Relaxed structures: CuZnInSb2

Hydrostatic pressure was applied to CuZnInSb2. The atoms and the lattice relaxed at each pressure.

CuZnInSb2 (Pmmm), at 1.5 GPa, relaxed in PBE:
{"group": "Pmmm", "cell": {"a": 3.11, "b": 3.91, "c": 9.472}, "sites": [["Cu", "1h", 0.5, 0.5, 0.5], ["In", "1f", 0.5, 0.5, 0], ["Sb", "2s", 0.5, 0, 0.2516], ["Zn", "1c", 0, 0, 0.5]]}

CuZnInSb2 (Pmmm), at 3 GPa, relaxed in PBE:
{"group": "Pmmm", "cell": {"a": 3.086, "b": 3.875, "c": 9.41}, "sites": [["Cu", "1h", 0.5, 0.5, 0.5], ["In", "1f", 0.5, 0.5, 0], ["Sb", "2s", 0.5, 0, 0.2505], ["Zn", "1c", 0, 0, 0.5]]}

CuZnInSb2 (Pmmm), at 6 GPa, relaxed in PBE:
{"group": "Pmmm", "cell": {"a": 3.045, "b": 3.811, "c": 9.315}, "sites": [["Cu", "1h", 0.5, 0.5, 0.5], ["In", "1f", 0.5, 0.5, 0], ["Sb", "2s", 0.5, 0, 0.2493], ["Zn", "1c", 0, 0, 0.5]]}
